Relaxed structures from a DFT study of Si substituting for Al at the coincidence interface of NiAl(110) with Ru(0001)

They can include metastable forms and reference structures, such as a clean host or a free molecule. Learned potentials proposed many of the starting structures, and made any amorphous part.

A periodic cell (Al55Ni56Ru60Si), relaxed in r2SCAN with the first 31 atoms held:
172
Lattice="0 8.0993 0 -11.4542 -4.0497 0 -1.27 0 22.9982" pbc="T T T"
Ru -9.828 -2.694 18.972
Ru -12.131 -1.323 18.952
Ru -7.493 -1.332 18.971
Ru -9.79 0.001 18.965
Ru -5.289 0.001 19.039
Ru -12.131 1.324 18.952
Ru -7.493 1.334 18.971
Ru -2.93 1.272 18.964
Ru -9.828 2.695 18.972
Ru -5.188 2.766 18.962
Ru -12.036 4.05 19.011
Ru -7.566 4.05 18.987
Ru -5.188 5.334 18.962
Ru -2.93 6.829 18.964
Ru -2.924 4.05 19.089
Al -11.429 -2.161 21.174
Al -8.602 -2.043 21.175
Ni -7.287 0.001 21.225
Ni -4.118 0.001 21.246
Ni -1.669 0.001 21.24
Al -5.777 1.871 21.181
Al -8.602 2.044 21.175
Al -11.429 2.162 21.174
Al -2.874 2.252 21.186
Ni -9.928 4.05 21.223
Ni -4.55 4.05 21.21
Ni -1.196 4.05 21.193
Al -2.874 5.849 21.186
Al -5.777 6.229 21.181
Ni -10.062 0.001 21.402
Ni -7.091 4.05 21.38
Ni -8.774 -2.047 0.238
Ni -5.895 -2.006 0.241
Al -4.45 0 0.221
Ni -8.773 2.048 0.236
Ni -5.895 2.008 0.238
Ni -3.035 2.035 0.206
Ni -0.179 2.036 0.206
Al -10.226 4.049 0.202
Al -1.607 4.05 0.221
Ni -3.033 6.067 0.212
Ni -0.182 6.065 0.207
Al -10.211 0.002 0.303
Al -7.333 0 0.282
Al -1.613 0.001 0.305
Al -7.324 4.051 0.263
Al -4.455 4.052 0.316
Al -10.206 -2.029 2.271
Al -7.337 -2.025 2.279
Ni -8.772 0 2.295
Ni -5.893 0.001 2.269
Ni -3.047 -0.001 2.287
Ni -0.172 0 2.279
Al -10.208 2.029 2.271
Al -7.338 2.025 2.275
Al -4.467 2.021 2.272
Al -1.608 2.026 2.266
Ni -8.781 4.05 2.252
Ni -3.025 4.048 2.289
Ni -0.19 4.049 2.285
Ni -5.906 4.051 2.293
Al -4.466 6.078 2.278
Al -1.61 6.073 2.27
Ni -11.634 -2.028 4.304
Ni -8.774 -2.022 4.308
Al -10.207 -0.002 4.31
Al -7.331 -0.003 4.309
Al -4.483 -0.003 4.308
Al -1.607 -0.003 4.302
Ni -11.634 2.023 4.308
Ni -8.774 2.017 4.302
Ni -5.91 2.03 4.299
Ni -3.04 2.02 4.299
Al -10.2 4.048 4.303
Al -7.355 4.048 4.3
Al -4.468 4.048 4.303
Al -1.61 4.048 4.307
Ni -5.91 6.065 4.313
Ni -3.04 6.075 4.315
Al -10.213 -2.032 6.344
Al -7.34 -2.026 6.348
Ni -11.649 -0.001 6.327
Ni -8.768 -0.007 6.329
Ni -3.044 -0.002 6.312
Al -10.206 2.025 6.343
Al -7.345 2.017 6.334
Al -4.475 2.017 6.325
Al -1.612 2.024 6.34
Ni -11.632 4.044 6.328
Ni -8.785 4.049 6.338
Ni -5.914 4.044 6.303
Ni -3.031 4.051 6.326
Al -4.473 6.074 6.341
Ni -5.912 -0.01 6.358
Al -1.617 6.069 6.353
Al -10.219 -0.004 8.296
Al -1.622 -0.009 8.306
Al -4.477 4.026 8.287
Al -7.343 4.052 8.315
Ni -11.658 -2.029 8.411
Ni -8.787 -2.043 8.391
Al -7.357 -0.004 8.383
Al -4.45 0.01 8.354
Ni -11.639 2.02 8.407
Ni -8.772 2.04 8.392
Ni -5.91 1.999 8.368
Ni -3.044 2.042 8.386
Al -10.226 4.048 8.393
Al -1.61 4.049 8.391
Ni -3.079 6.044 8.443
Ni -5.868 6.1 8.416
Ni -5.888 4.134 10.188
Ni -2.968 -0.107 10.3
Ni -8.918 0.004 10.284
Al -10.196 -2.235 10.422
Al -7.34 -1.925 10.435
Ni -11.397 -0.008 10.384
Ni -5.84 -0.035 10.369
Al -7.302 1.945 10.436
Al -4.518 1.965 10.426
Al -10.177 2.234 10.421
Al -1.669 2.232 10.425
Ni -11.919 4.053 10.396
Ni -8.58 4.054 10.391
Ni -3.285 4.084 10.391
Al -1.611 5.851 10.427
Si -4.526 6.139 10.425
Ru -10.491 4.053 12.527
Ru -1.403 4.06 12.529
Ru -5.933 -1.356 12.611
Ru -10.56 -1.265 12.637
Ru -8.178 0.005 12.612
Ru -3.713 0.033 12.633
Ru -10.56 1.278 12.636
Ru -5.943 1.352 12.63
Ru -8.273 2.733 12.635
Ru -3.625 2.719 12.639
Ru -5.957 4.034 12.641
Ru -8.272 5.37 12.636
Ru -3.644 5.423 12.593
Ru -1.358 6.82 12.648
Ru -1.353 1.298 12.653
Ru -9.799 -2.69 14.735
Ru -12.087 -1.343 14.718
Ru -7.495 -1.349 14.733
Ru -9.759 0.005 14.729
Ru -2.917 1.349 14.721
Ru -12.09 1.355 14.715
Ru -7.497 1.355 14.746
Ru -9.8 2.699 14.737
Ru -5.198 2.712 14.731
Ru -7.499 4.053 14.718
Ru -5.199 5.39 14.723
Ru -2.92 6.762 14.717
Ru -5.226 0 14.755
Ru -12.06 4.052 14.784
Ru -2.922 4.059 14.764
Ru -3.702 0.002 16.838
Ru -10.533 4.052 16.844
Ru -1.392 4.054 16.813
Ru -5.962 -1.359 16.86
Ru -10.555 -1.336 16.873
Ru -8.251 -0.002 16.878
Ru -10.556 1.34 16.875
Ru -1.384 1.346 16.883
Ru -5.959 1.357 16.863
Ru -8.264 2.703 16.864
Ru -3.665 2.702 16.877
Ru -5.99 4.05 16.885
Ru -8.263 5.398 16.865
Ru -3.667 5.404 16.875
Ru -1.385 6.757 16.881

A periodic cell (Al55Ni56Ru60Si), relaxed in r2SCAN with the first 31 atoms held:
172
Lattice="0 8.0993 0 -11.4542 -4.0497 0 -1.27 0 22.9982" pbc="T T T"
Ru -9.828 -2.694 18.972
Ru -12.131 -1.323 18.952
Ru -7.493 -1.332 18.971
Ru -9.79 0.001 18.965
Ru -5.289 0.001 19.039
Ru -12.131 1.324 18.952
Ru -7.493 1.334 18.971
Ru -2.93 1.272 18.964
Ru -9.828 2.695 18.972
Ru -5.188 2.766 18.962
Ru -12.036 4.05 19.011
Ru -7.566 4.05 18.987
Ru -5.188 5.334 18.962
Ru -2.93 6.829 18.964
Ru -2.924 4.05 19.089
Al -11.429 -2.161 21.174
Al -8.602 -2.043 21.175
Ni -7.287 0.001 21.225
Ni -4.118 0.001 21.246
Ni -1.669 0.001 21.24
Al -5.777 1.871 21.181
Al -8.602 2.044 21.175
Al -11.429 2.162 21.174
Al -2.874 2.252 21.186
Ni -9.928 4.05 21.223
Ni -4.55 4.05 21.21
Ni -1.196 4.05 21.193
Al -2.874 5.849 21.186
Al -5.777 6.229 21.181
Ni -10.062 0.001 21.402
Ni -7.091 4.05 21.38
Ni -8.769 -2.045 0.237
Ni -5.89 -2.005 0.241
Al -4.446 0.001 0.221
Ni -8.768 2.049 0.238
Ni -5.891 2.009 0.239
Ni -3.032 2.036 0.206
Ni -0.175 2.037 0.205
Al -10.221 4.05 0.204
Al -1.603 4.051 0.222
Ni -3.029 6.067 0.212
Ni -0.178 6.066 0.209
Al -10.207 0.004 0.305
Al -7.329 0.001 0.282
Al -1.609 0.002 0.305
Al -7.319 4.052 0.263
Al -4.451 4.053 0.316
Al -10.197 -2.026 2.268
Al -7.327 -2.022 2.28
Ni -8.761 0.003 2.297
Ni -5.885 0.003 2.27
Ni -3.041 0.002 2.288
Ni -0.165 0.003 2.278
Al -10.199 2.031 2.274
Al -7.329 2.028 2.28
Al -4.461 2.024 2.274
Al -1.603 2.028 2.264
Ni -8.769 4.053 2.253
Ni -5.897 4.053 2.296
Ni -3.02 4.05 2.291
Ni -0.183 4.051 2.288
Al -4.458 6.08 2.28
Al -1.603 6.076 2.272
Ni -11.624 -2.022 4.294
Ni -8.76 -2.016 4.304
Al -10.195 0.004 4.308
Al -7.316 0.003 4.314
Al -4.472 0.002 4.312
Al -1.6 0.003 4.3
Ni -11.624 2.029 4.314
Ni -8.761 2.022 4.309
Ni -5.895 2.034 4.309
Ni -3.033 2.027 4.298
Al -10.186 4.052 4.297
Al -7.338 4.052 4.307
Al -4.457 4.054 4.31
Al -1.602 4.054 4.308
Ni -5.894 6.072 4.314
Ni -3.031 6.081 4.321
Al -10.196 -2.026 6.334
Al -7.331 -2.022 6.338
Ni -11.635 0.002 6.322
Ni -8.761 0.004 6.328
Ni -3.034 0.005 6.318
Al -7.327 2.023 6.339
Al -4.457 2.023 6.338
Al -1.598 2.03 6.329
Ni -8.777 4.047 6.336
Ni -11.614 4.053 6.309
Ni -5.889 4.054 6.324
Ni -3.017 4.056 6.334
Ni -5.886 -0.003 6.371
Al -10.204 2.029 6.352
Al -4.448 6.081 6.358
Al -1.596 6.075 6.357
Al -10.209 0.001 8.301
Al -1.589 0.018 8.281
Al -7.333 4.046 8.316
Al -4.445 4.051 8.323
Ni -11.624 -2.026 8.393
Ni -8.776 -2.045 8.382
Al -7.351 -0.004 8.376
Al -4.424 -0.011 8.402
Ni -8.766 2.036 8.38
Ni -5.88 1.995 8.374
Ni -3.023 2.038 8.389
Al -10.208 4.041 8.385
Al -1.588 4.036 8.383
Ni -5.893 6.094 8.372
Ni -11.662 2.018 8.477
Ni -2.975 6.051 8.473
Ni -5.889 4.041 10.193
Ni -2.817 -0.081 10.33
Ni -8.905 -0.006 10.281
Al -10.176 -2.215 10.414
Al -7.316 -1.959 10.429
Ni -5.93 -0.001 10.376
Ni -11.428 0.051 10.386
Al -4.473 1.923 10.429
Al -7.306 1.958 10.429
Al -10.133 2.213 10.43
Al -1.614 2.207 10.409
Ni -11.833 4.018 10.363
Ni -8.587 4.054 10.388
Ni -3.188 4.087 10.41
Si -1.605 5.84 10.413
Al -4.516 6.155 10.441
Ru -10.493 4.048 12.539
Ru -1.409 4.053 12.526
Ru -10.568 -1.27 12.634
Ru -5.952 -1.35 12.63
Ru -8.182 0.002 12.612
Ru -3.733 0.014 12.614
Ru -10.559 1.276 12.649
Ru -1.371 1.279 12.636
Ru -5.947 1.357 12.629
Ru -8.277 2.732 12.636
Ru -3.633 2.717 12.641
Ru -5.96 4.055 12.638
Ru -8.282 5.37 12.636
Ru -1.381 6.793 12.562
Ru -3.644 5.385 12.656
Ru -9.805 -2.693 14.734
Ru -12.097 -1.351 14.708
Ru -7.505 -1.35 14.744
Ru -9.766 0.001 14.73
Ru -2.921 1.342 14.718
Ru -12.097 1.357 14.71
Ru -7.501 1.354 14.745
Ru -9.807 2.696 14.736
Ru -5.207 2.713 14.73
Ru -7.504 4.054 14.721
Ru -5.205 5.392 14.731
Ru -2.918 6.763 14.714
Ru -5.231 0.003 14.752
Ru -12.068 4.048 14.768
Ru -2.925 4.052 14.782
Ru -3.705 0 16.836
Ru -10.538 4.05 16.843
Ru -1.39 4.052 16.814
Ru -5.964 -1.357 16.862
Ru -10.559 -1.339 16.872
Ru -8.255 -0.001 16.878
Ru -10.559 1.339 16.874
Ru -1.386 1.341 16.881
Ru -5.962 1.358 16.863
Ru -8.267 2.703 16.864
Ru -3.669 2.697 16.877
Ru -5.992 4.049 16.886
Ru -8.267 5.396 16.866
Ru -3.667 5.406 16.879
Ru -1.387 6.758 16.876

A periodic cell (Al55Ni56Ru60Si), relaxed in r2SCAN with the first 31 atoms held:
172
Lattice="0 8.0993 0 -11.4542 -4.0497 0 -1.27 0 22.9982" pbc="T T T"
Ru -9.828 -2.694 18.972
Ru -12.131 -1.323 18.952
Ru -7.493 -1.332 18.971
Ru -9.79 0.001 18.965
Ru -5.289 0.001 19.039
Ru -12.131 1.324 18.952
Ru -7.493 1.334 18.971
Ru -2.93 1.272 18.964
Ru -9.828 2.695 18.972
Ru -5.188 2.766 18.962
Ru -12.036 4.05 19.011
Ru -7.566 4.05 18.987
Ru -5.188 5.334 18.962
Ru -2.93 6.829 18.964
Ru -2.924 4.05 19.089
Al -11.429 -2.161 21.174
Al -8.602 -2.043 21.175
Ni -7.287 0.001 21.225
Ni -4.118 0.001 21.246
Ni -1.669 0.001 21.24
Al -5.777 1.871 21.181
Al -8.602 2.044 21.175
Al -11.429 2.162 21.174
Al -2.874 2.252 21.186
Ni -9.928 4.05 21.223
Ni -4.55 4.05 21.21
Ni -1.196 4.05 21.193
Al -2.874 5.849 21.186
Al -5.777 6.229 21.181
Ni -10.062 0.001 21.402
Ni -7.091 4.05 21.38
Ni -8.774 -2.048 0.235
Ni -5.893 -2.007 0.238
Al -4.45 -0.001 0.221
Ni -8.773 2.047 0.239
Ni -5.895 2.006 0.241
Ni -3.036 2.034 0.208
Ni -0.181 2.035 0.205
Al -10.226 4.048 0.204
Al -1.608 4.049 0.222
Ni -3.034 6.065 0.21
Ni -0.182 6.064 0.208
Al -10.212 0.001 0.304
Al -7.332 -0.001 0.282
Al -1.614 -0.001 0.306
Al -7.323 4.049 0.263
Al -4.456 4.049 0.316
Al -10.207 -2.032 2.266
Al -7.334 -2.028 2.275
Ni -8.769 -0.002 2.296
Ni -5.891 -0.003 2.27
Ni -3.05 -0.003 2.289
Ni -0.176 -0.003 2.28
Al -10.207 2.026 2.274
Al -7.336 2.022 2.281
Al -4.469 2.018 2.278
Al -1.613 2.023 2.267
Ni -8.777 4.049 2.254
Ni -5.904 4.046 2.295
Ni -3.029 4.046 2.289
Ni -0.194 4.046 2.286
Al -4.466 6.075 2.278
Al -1.611 6.07 2.272
Ni -11.638 -2.034 4.295
Ni -8.77 -2.027 4.294
Al -10.209 -0.007 4.303
Al -7.326 -0.006 4.31
Al -4.482 -0.007 4.318
Al -1.615 -0.008 4.305
Ni -11.637 2.019 4.313
Ni -8.771 2.011 4.313
Ni -5.907 2.024 4.316
Ni -3.045 2.016 4.31
Al -10.199 4.042 4.295
Al -7.349 4.042 4.304
Al -4.47 4.043 4.313
Al -1.616 4.044 4.308
Ni -5.906 6.062 4.309
Ni -3.044 6.07 4.315
Al -10.21 -2.037 6.324
Al -7.345 -2.032 6.333
Ni -11.65 -0.009 6.316
Ni -8.77 -0.012 6.314
Ni -3.047 -0.012 6.337
Al -10.211 2.018 6.348
Al -4.472 2.012 6.347
Al -1.612 2.018 6.339
Ni -11.629 4.042 6.312
Ni -8.789 4.037 6.329
Ni -5.915 4.037 6.325
Ni -3.033 4.044 6.339
Al -4.477 6.071 6.346
Ni -5.91 -0.005 6.373
Al -7.354 2.013 6.352
Al -1.606 6.064 6.355
Al -10.217 -0.029 8.276
Al -1.594 -0.012 8.304
Al -7.366 4.038 8.322
Al -4.477 4.042 8.321
Ni -11.644 -2.026 8.393
Ni -8.783 -2.047 8.375
Al -7.377 0 8.377
Al -4.447 -0.005 8.408
Ni -8.833 2.035 8.449
Ni -5.91 1.994 8.375
Ni -3.028 2.033 8.4
Al -1.607 4.05 8.39
Al -10.226 4.055 8.369
Ni -5.922 6.094 8.376
Ni -3.043 6.054 8.398
Ni -11.606 2.011 8.467
Ni -5.932 4.041 10.195
Ni -2.822 0 10.339
Ni -8.936 0.06 10.287
Al -10.177 -2.189 10.407
Al -7.346 -1.965 10.426
Ni -11.396 0.029 10.37
Ni -5.963 -0.005 10.378
Al -4.503 1.918 10.432
Al -7.316 1.964 10.439
Si -10.189 2.21 10.398
Al -1.613 2.239 10.418
Ni -11.783 3.988 10.369
Ni -8.687 4.002 10.392
Ni -3.272 4.041 10.409
Al -1.659 5.853 10.433
Al -4.518 6.165 10.433
Ru -1.405 4.054 12.524
Ru -10.566 -1.262 12.63
Ru -5.946 -1.349 12.628
Ru -8.166 0.001 12.611
Ru -3.721 0.008 12.62
Ru -10.546 1.302 12.563
Ru -1.365 1.283 12.64
Ru -5.943 1.356 12.632
Ru -8.267 2.742 12.646
Ru -3.626 2.714 12.644
Ru -10.487 4.057 12.55
Ru -5.943 4.059 12.641
Ru -8.274 5.367 12.635
Ru -3.629 5.393 12.646
Ru -1.37 6.821 12.649
Ru -9.801 -2.686 14.73
Ru -12.088 -1.346 14.713
Ru -7.499 -1.35 14.743
Ru -9.764 0.008 14.718
Ru -2.917 1.344 14.725
Ru -12.081 1.351 14.703
Ru -7.5 1.355 14.745
Ru -9.802 2.695 14.734
Ru -5.199 2.714 14.732
Ru -7.496 4.054 14.717
Ru -5.201 5.394 14.736
Ru -2.918 6.762 14.724
Ru -5.226 0.003 14.754
Ru -12.061 4.05 14.782
Ru -2.918 4.052 14.773
Ru -3.703 0.002 16.838
Ru -10.532 4.052 16.843
Ru -1.387 4.055 16.812
Ru -5.962 -1.355 16.863
Ru -10.555 -1.335 16.871
Ru -8.254 0 16.879
Ru -10.555 1.339 16.87
Ru -1.383 1.346 16.881
Ru -5.96 1.359 16.863
Ru -8.265 2.704 16.864
Ru -3.665 2.7 16.879
Ru -5.991 4.05 16.887
Ru -8.264 5.398 16.865
Ru -3.665 5.404 16.878
Ru -1.383 6.755 16.882

A periodic cell (Al55Ni56Ru60Si), relaxed in r2SCAN with the first 31 atoms held:
172
Lattice="0 8.0993 0 -11.4542 -4.0497 0 -1.27 0 22.9982" pbc="T T T"
Ru -9.828 -2.694 18.972
Ru -12.131 -1.323 18.952
Ru -7.493 -1.332 18.971
Ru -9.79 0.001 18.965
Ru -5.289 0.001 19.039
Ru -12.131 1.324 18.952
Ru -7.493 1.334 18.971
Ru -2.93 1.272 18.964
Ru -9.828 2.695 18.972
Ru -5.188 2.766 18.962
Ru -12.036 4.05 19.011
Ru -7.566 4.05 18.987
Ru -5.188 5.334 18.962
Ru -2.93 6.829 18.964
Ru -2.924 4.05 19.089
Al -11.429 -2.161 21.174
Al -8.602 -2.043 21.175
Ni -7.287 0.001 21.225
Ni -4.118 0.001 21.246
Ni -1.669 0.001 21.24
Al -5.777 1.871 21.181
Al -8.602 2.044 21.175
Al -11.429 2.162 21.174
Al -2.874 2.252 21.186
Ni -9.928 4.05 21.223
Ni -4.55 4.05 21.21
Ni -1.196 4.05 21.193
Al -2.874 5.849 21.186
Al -5.777 6.229 21.181
Ni -10.062 0.001 21.402
Ni -7.091 4.05 21.38
Ni -8.772 -2.045 0.239
Ni -5.891 -2.004 0.241
Al -4.447 0.001 0.221
Ni -8.77 2.049 0.235
Ni -5.891 2.009 0.238
Ni -3.032 2.037 0.207
Ni -0.177 2.038 0.207
Al -10.223 4.051 0.204
Al -1.604 4.051 0.221
Ni -3.03 6.068 0.21
Ni -0.18 6.066 0.206
Al -10.209 0.003 0.304
Al -7.33 0.001 0.282
Al -1.61 0.003 0.305
Al -7.32 4.053 0.263
Al -4.452 4.053 0.315
Al -10.203 -2.026 2.273
Al -7.331 -2.022 2.28
Ni -8.767 0.002 2.295
Ni -5.884 0.004 2.269
Ni -3.041 0.003 2.288
Ni -0.171 0.003 2.279
Al -10.204 2.032 2.268
Al -7.331 2.028 2.274
Al -4.459 2.025 2.274
Al -1.605 2.029 2.27
Ni -8.775 4.052 2.254
Ni -5.897 4.054 2.294
Ni -3.019 4.052 2.289
Ni -0.189 4.053 2.287
Al -4.46 6.081 2.278
Al -1.606 6.076 2.27
Ni -11.631 -2.024 4.309
Ni -8.767 -2.016 4.31
Al -10.205 0.002 4.305
Al -7.318 0.002 4.306
Al -4.471 0.001 4.313
Al -1.605 0.002 4.309
Ni -11.631 2.029 4.306
Ni -8.767 2.021 4.294
Ni -5.895 2.033 4.3
Ni -3.034 2.025 4.31
Al -10.194 4.053 4.297
Al -7.343 4.052 4.298
Al -4.457 4.052 4.307
Al -1.606 4.052 4.315
Ni -5.895 6.069 4.314
Ni -3.034 6.079 4.315
Al -7.334 -2.021 6.337
Ni -11.635 0 6.334
Ni -8.766 0.004 6.309
Ni -3.043 -0.002 6.337
Al -10.199 2.031 6.337
Al -7.333 2.025 6.322
Al -4.464 2.021 6.343
Al -1.606 2.03 6.349
Ni -5.894 4.049 6.307
Ni -11.617 4.055 6.323
Ni -8.78 4.057 6.325
Ni -3.029 4.054 6.343
Al -1.6 6.074 6.349
Al -10.195 -2.025 6.35
Ni -5.892 -0.004 6.359
Al -4.469 6.081 6.356
Al -10.191 -0.003 8.303
Al -7.357 0.019 8.334
Al -1.592 0.002 8.302
Al -7.337 4.035 8.286
Al -4.475 4.059 8.326
Ni -11.632 -2.016 8.406
Ni -8.731 -2.046 8.43
Al -4.447 0.005 8.41
Ni -11.613 2.02 8.412
Ni -8.767 2.047 8.377
Ni -5.901 2.006 8.374
Ni -3.042 2.047 8.41
Al -10.207 4.056 8.386
Al -1.596 4.055 8.397
Ni -5.94 6.11 8.422
Ni -3.028 6.064 8.404
Ni -5.949 4.154 10.197
Ni -8.817 -0.086 10.265
Ni -2.829 0.017 10.338
Al -10.185 -2.218 10.425
Si -7.316 -1.963 10.43
Ni -11.342 0.007 10.398
Ni -6.035 -0.032 10.371
Al -4.529 1.929 10.441
Al -7.311 1.987 10.431
Al -10.132 2.212 10.424
Al -1.621 2.262 10.426
Ni -11.831 4.047 10.376
Ni -8.572 4.087 10.374
Ni -3.277 4.057 10.414
Al -1.607 5.851 10.423
Al -4.479 6.208 10.439
Ru -10.49 4.054 12.543
Ru -1.404 4.055 12.519
Ru -5.959 -1.363 12.608
Ru -10.565 -1.267 12.646
Ru -8.187 0.023 12.623
Ru -3.723 0.001 12.624
Ru -10.569 1.281 12.647
Ru -5.949 1.35 12.632
Ru -1.368 1.284 12.642
Ru -8.28 2.739 12.634
Ru -3.628 2.709 12.646
Ru -5.942 4.03 12.647
Ru -8.259 5.392 12.589
Ru -3.635 5.39 12.649
Ru -1.367 6.821 12.642
Ru -9.796 -2.693 14.727
Ru -12.092 -1.348 14.719
Ru -7.502 -1.348 14.738
Ru -9.765 0.004 14.732
Ru -5.231 -0.003 14.748
Ru -2.92 1.341 14.727
Ru -12.093 1.353 14.721
Ru -7.499 1.361 14.748
Ru -9.802 2.7 14.74
Ru -5.201 2.709 14.733
Ru -7.502 4.059 14.712
Ru -5.206 5.391 14.73
Ru -2.921 6.759 14.724
Ru -2.922 4.049 14.777
Ru -12.06 4.052 14.777
Ru -3.707 0 16.838
Ru -10.534 4.053 16.843
Ru -1.391 4.052 16.817
Ru -5.964 -1.357 16.861
Ru -10.555 -1.339 16.874
Ru -8.253 0.001 16.878
Ru -10.557 1.34 16.876
Ru -1.384 1.344 16.883
Ru -5.961 1.357 16.863
Ru -8.265 2.706 16.863
Ru -3.668 2.697 16.88
Ru -5.992 4.05 16.887
Ru -8.265 5.399 16.863
Ru -3.668 5.402 16.878
Ru -1.386 6.758 16.882

A periodic cell (Al55Ni56Ru60Si), relaxed in r2SCAN with the first 31 atoms held:
172
Lattice="0 8.0993 0 -11.4542 -4.0497 0 -1.27 0 22.9982" pbc="T T T"
Ru -9.828 -2.694 18.972
Ru -12.131 -1.323 18.952
Ru -7.493 -1.332 18.971
Ru -9.79 0.001 18.965
Ru -5.289 0.001 19.039
Ru -12.131 1.324 18.952
Ru -7.493 1.334 18.971
Ru -2.93 1.272 18.964
Ru -9.828 2.695 18.972
Ru -5.188 2.766 18.962
Ru -12.036 4.05 19.011
Ru -7.566 4.05 18.987
Ru -5.188 5.334 18.962
Ru -2.93 6.829 18.964
Ru -2.924 4.05 19.089
Al -11.429 -2.161 21.174
Al -8.602 -2.043 21.175
Ni -7.287 0.001 21.225
Ni -4.118 0.001 21.246
Ni -1.669 0.001 21.24
Al -5.777 1.871 21.181
Al -8.602 2.044 21.175
Al -11.429 2.162 21.174
Al -2.874 2.252 21.186
Ni -9.928 4.05 21.223
Ni -4.55 4.05 21.21
Ni -1.196 4.05 21.193
Al -2.874 5.849 21.186
Al -5.777 6.229 21.181
Ni -10.062 0.001 21.402
Ni -7.091 4.05 21.38
Ni -8.771 -2.046 0.237
Ni -5.892 -2.005 0.24
Al -4.45 0.001 0.222
Ni -8.769 2.049 0.237
Ni -5.892 2.008 0.241
Ni -3.035 2.036 0.209
Ni -0.179 2.037 0.207
Al -10.224 4.05 0.2
Al -1.605 4.05 0.224
Ni -3.033 6.067 0.21
Ni -0.181 6.066 0.207
Al -10.21 0.003 0.306
Al -7.332 0.001 0.284
Al -1.614 0.002 0.303
Al -7.319 4.052 0.262
Al -4.453 4.052 0.317
Ni -8.775 4.052 2.245
Al -10.204 -2.026 2.267
Al -7.332 -2.023 2.278
Ni -8.767 0.002 2.303
Ni -5.889 0.002 2.272
Ni -3.046 0.002 2.287
Ni -0.172 0.002 2.269
Al -10.204 2.029 2.267
Al -7.332 2.026 2.278
Al -4.464 2.023 2.28
Al -1.608 2.028 2.268
Ni -5.9 4.051 2.295
Ni -3.022 4.051 2.294
Ni -0.189 4.051 2.295
Al -4.463 6.079 2.28
Al -1.608 6.074 2.268
Ni -11.631 -2.025 4.298
Ni -8.77 -2.018 4.298
Al -10.204 0 4.314
Al -7.333 0 4.323
Al -4.473 0 4.315
Al -1.607 0 4.299
Ni -11.631 2.026 4.298
Ni -8.77 2.018 4.298
Ni -5.906 2.028 4.312
Ni -3.033 2.027 4.312
Al -7.346 4.05 4.299
Al -10.195 4.05 4.284
Al -4.466 4.05 4.313
Al -1.598 4.05 4.325
Ni -5.906 6.072 4.311
Ni -3.033 6.073 4.312
Al -10.206 -2.044 6.322
Al -7.347 -2.02 6.335
Ni -3.028 -0.002 6.333
Al -10.206 2.042 6.322
Al -7.347 2.017 6.335
Al -4.466 2.02 6.339
Al -1.597 2.03 6.344
Ni -11.624 4.049 6.304
Ni -8.786 4.049 6.321
Ni -5.916 4.048 6.323
Ni -3.026 4.048 6.337
Al -4.466 6.077 6.339
Al -1.598 6.067 6.344
Ni -11.596 -0.001 6.394
Ni -8.815 -0.001 6.384
Ni -5.898 -0.001 6.36
Si -10.211 -0.003 8.295
Al -1.576 -0.003 8.298
Al -7.371 4.049 8.306
Al -4.471 4.047 8.314
Ni -11.589 -1.968 8.406
Ni -8.821 -1.997 8.377
Al -7.334 -0.002 8.363
Al -4.44 -0.001 8.39
Ni -11.587 1.965 8.408
Ni -8.822 1.993 8.376
Ni -5.909 2.004 8.363
Ni -3.026 2.037 8.391
Al -10.218 4.049 8.382
Al -1.621 4.05 8.395
Ni -5.907 6.093 8.363
Ni -3.029 6.059 8.39
Ni -8.92 -0.001 10.202
Ni -5.928 4.046 10.181
Ni -11.369 0.001 10.331
Ni -2.863 0 10.313
Al -10.169 -2.24 10.441
Al -7.327 -1.948 10.424
Ni -5.931 0 10.371
Al -7.33 1.946 10.425
Al -4.51 1.939 10.424
Al -10.168 2.241 10.442
Al -1.622 2.241 10.417
Ni -3.263 4.049 10.407
Ni -11.857 4.051 10.379
Ni -8.59 4.05 10.387
Al -1.624 5.86 10.416
Al -4.511 6.159 10.426
Ru -10.492 4.053 12.542
Ru -1.402 4.054 12.504
Ru -10.566 -1.268 12.639
Ru -5.945 -1.348 12.627
Ru -8.183 0.004 12.577
Ru -3.722 0.006 12.616
Ru -10.566 1.276 12.641
Ru -1.365 1.287 12.643
Ru -5.945 1.356 12.627
Ru -8.274 2.736 12.634
Ru -3.629 2.712 12.641
Ru -5.949 4.057 12.632
Ru -8.276 5.371 12.634
Ru -3.629 5.393 12.645
Ru -1.364 6.818 12.64
Ru -9.8 -2.689 14.735
Ru -12.092 -1.347 14.715
Ru -7.501 -1.347 14.736
Ru -9.762 0.003 14.725
Ru -5.228 0.004 14.75
Ru -2.919 1.344 14.723
Ru -12.092 1.353 14.715
Ru -7.5 1.354 14.738
Ru -9.801 2.695 14.735
Ru -5.203 2.714 14.726
Ru -7.5 4.054 14.715
Ru -5.203 5.393 14.73
Ru -2.92 6.762 14.721
Ru -12.064 4.051 14.779
Ru -2.922 4.051 14.773
Ru -3.705 0.001 16.836
Ru -10.534 4.051 16.843
Ru -1.391 4.052 16.814
Ru -5.964 -1.356 16.86
Ru -10.557 -1.337 16.872
Ru -8.253 0 16.874
Ru -10.557 1.339 16.874
Ru -1.385 1.345 16.883
Ru -5.962 1.358 16.86
Ru -8.265 2.703 16.862
Ru -3.668 2.698 16.878
Ru -5.991 4.05 16.885
Ru -8.264 5.399 16.865
Ru -3.667 5.404 16.877
Ru -1.385 6.757 16.881
